Relaxed surfaces of TiNb2 (P-3m1)

Miller indices refer to the conventional cell with roughly a = 4.6 Å, c = 2.8 Å. A slab's termination, or an adsorbate's site, needn't be the most stable one. Unless it was free, the lattice is the bulk crystal's, which may come from another functional.

A (01-11) slab (14 Nb and 7 Ti atoms), relaxed in r2SCAN+rVV10:
21
Lattice="4.6203 0 0 -2.3102 4.9099 0 0 0 28.8615" pbc="T T F"
Nb 2.31 0.004 7.535
Ti 0 1.64 7.521
Nb 2.31 3.431 7.657
Nb 2.31 1.634 9.715
Ti 0 3.318 9.747
Nb 0 0.094 9.851
Nb 2.31 3.245 12.03
Ti 2.31 0.022 12.126
Nb 0 1.723 12.195
Nb 2.31 4.899 14.349
Ti 2.31 1.686 14.431
Nb 0 3.384 14.512
Nb 0 1.65 16.666
Ti 2.31 3.351 16.736
Nb 2.31 0.128 16.832
Nb 0 3.279 19.011
Ti 0 0.054 19.114
Nb 2.31 1.738 19.146
Nb 0 4.852 21.205
Ti 0 1.733 21.34
Nb 2.31 3.369 21.327

A (11-20) slab (14 Nb and 7 Ti atoms), relaxed in r2SCAN+rVV10:
21
Lattice="2.8455 0 0 0 8.0027 0 0 0 28.641" pbc="T T F"
Ti 0 0 7.515
Nb 1.781 2.701 7.484
Nb 1.064 5.301 7.484
Nb 1.002 1.347 9.669
Ti 0 4.001 9.686
Nb 1.844 6.656 9.669
Ti 0 0 12.002
Nb 1.765 2.657 12.012
Nb 1.081 5.346 12.012
Nb 1.03 1.327 14.321
Ti 0 4.001 14.321
Nb 1.816 6.676 14.321
Ti 0 0 16.639
Nb 1.765 2.657 16.629
Nb 1.081 5.346 16.629
Nb 1.002 1.347 18.972
Ti 0 4.001 18.955
Nb 1.844 6.656 18.972
Ti 0 0 21.126
Nb 1.781 2.701 21.157
Nb 1.064 5.301 21.157

A (10-10) slab (16 Nb and 8 Ti atoms), relaxed in r2SCAN+rVV10 with the first 10 atoms held:
24
Lattice="2.8455 0 0 0 9.2407 0 0 0 30.7853" pbc="T T F"
Ti 0 0 12.725
Ti 0 4.62 12.725
Nb 1.052 2.31 14.059
Nb 1.052 6.931 14.059
Nb 1.794 0 15.393
Nb 1.794 4.62 15.393
Ti 0 2.31 16.726
Ti 0 6.931 16.726
Nb 1.052 0 18.06
Nb 1.052 4.62 18.06
Nb 1.787 0 7.701
Ti 2.838 2.242 8.787
Ti 2.838 6.998 8.787
Nb 1.014 4.62 10.05
Nb 0.964 0 10.155
Nb 1.794 2.367 11.376
Nb 1.794 6.873 11.376
Nb 1.834 2.283 19.42
Nb 1.834 6.958 19.42
Ti 0.104 0 20.693
Ti 2.804 4.62 20.697
Nb 0.988 2.37 22.02
Nb 0.988 6.871 22.02
Nb 1.693 4.62 23.157

A (10-11) slab (14 Nb and 7 Ti atoms), relaxed in r2SCAN+rVV10:
21
Lattice="4.6203 0 0 2.3102 4.9099 0 0 0 30.0716" pbc="T T F"
Nb 4.62 4.589 7.576
Ti 4.62 1.698 8.14
Nb 2.31 3.886 8.786
Nb 2.31 1.186 9.7
Ti 4.62 3.353 10.301
Nb 4.62 0.561 11.127
Nb 2.31 2.841 12.005
Ti 2.31 0.025 12.731
Nb 4.62 2.154 13.392
Nb 2.31 4.472 14.34
Ti 2.31 1.686 15.036
Nb 4.62 3.811 15.731
Nb 4.62 1.218 16.679
Ti 2.31 3.348 17.341
Nb 2.31 0.532 18.067
Nb 4.62 2.812 18.945
Ti 4.62 0.02 19.771
Nb 2.31 2.187 20.372
Nb 4.62 4.397 21.286
Ti 4.62 1.675 21.932
Nb 2.31 3.693 22.496

A (21-30) slab (40 Nb and 20 Ti atoms), relaxed in r2SCAN+rVV10:
60
Lattice="2.8455 0 0 0 24.4485 0 0 0 29.9036" pbc="T T F"
Ti 0.136 24.405 7.682
Nb 1.115 9.531 8.067
Nb 1.123 21.878 8.051
Nb 1.854 7.059 8.487
Nb 1.805 19.313 8.527
Ti 2.756 4.472 8.936
Ti 2.833 16.622 9.012
Nb 1.136 1.712 9.384
Nb 1.042 14.049 9.411
Nb 1.875 11.356 9.857
Nb 1.932 23.562 10.026
Ti 0.004 8.768 10.419
Ti 0.047 20.96 10.467
Nb 0.988 6.119 10.89
Nb 1.013 18.347 10.902
Nb 1.8 3.474 11.312
Nb 1.844 15.707 11.392
Ti 2.804 13.101 11.816
Ti 0.012 0.888 11.981
Nb 1.032 10.521 12.417
Nb 1.098 22.715 12.528
Nb 1.771 7.868 12.928
Nb 1.793 20.059 12.966
Ti 2.841 5.231 13.393
Ti 0.009 17.453 13.444
Nb 1.07 2.639 13.928
Nb 1.065 14.85 13.914
Nb 1.795 12.24 14.415
Nb 1.839 0.054 14.501
Ti 0.033 9.623 14.905
Ti 2.812 21.811 14.999
Nb 1.007 6.931 15.402
Nb 1.05 19.194 15.488
Nb 1.775 4.346 15.975
Nb 1.781 16.584 15.989
Ti 0.004 1.754 16.51
Ti 2.836 13.981 16.459
Nb 1.052 11.375 16.938
Nb 1.074 23.566 16.976
Nb 1.747 8.719 17.376
Nb 1.814 20.913 17.487
Ti 2.833 6.098 17.923
Ti 0.042 18.333 18.088
Nb 1.001 15.727 18.512
Nb 1.045 3.511 18.592
Nb 1.858 0.867 19.014
Nb 1.832 13.087 19.001
Ti 2.799 10.474 19.436
Ti 2.841 22.666 19.485
Nb 0.914 7.872 19.878
Nb 0.97 20.078 20.047
Nb 1.709 5.273 20.52
Nb 1.804 17.384 20.492
Ti 0.012 14.812 20.891
Ti 0.09 2.514 20.968
Nb 1.04 12.121 21.376
Nb 0.992 24.375 21.417
Nb 1.73 21.902 21.837
Nb 1.723 9.556 21.853
Ti 2.71 7.029 22.221

A (20-21) slab (20 Nb and 10 Ti atoms), relaxed in r2SCAN+rVV10:
30
Lattice="4.6203 0 0 2.3102 6.9569 0 0 0 29.6281" pbc="T T F"
Nb 4.62 0.047 7.571
Nb 2.31 2.354 7.634
Ti 4.62 4.687 7.575
Nb 4.62 2.307 9.022
Ti 2.31 0.013 9.131
Nb 2.31 4.732 9.051
Nb 4.62 0.096 10.737
Ti 2.31 2.391 10.656
Nb 4.62 4.596 10.668
Nb 4.62 6.944 12.293
Nb 4.62 2.456 12.413
Ti 2.31 4.668 12.396
Ti 4.62 0.067 13.972
Nb 2.31 2.284 13.954
Nb 4.62 4.773 14.048
Nb 2.31 4.617 15.58
Nb 2.31 0.149 15.675
Ti 4.62 2.366 15.657
Ti 4.62 4.722 17.232
Nb 2.31 6.934 17.215
Nb 2.31 2.446 17.335
Nb 4.62 2.337 18.891
Ti 2.31 0.043 18.972
Nb 2.31 4.794 18.96
Ti 2.31 2.42 20.497
Nb 4.62 0.126 20.606
Nb 4.62 4.658 20.577
Nb 2.31 0.079 21.994
Nb 4.62 2.386 22.057
Ti 2.31 4.703 22.053
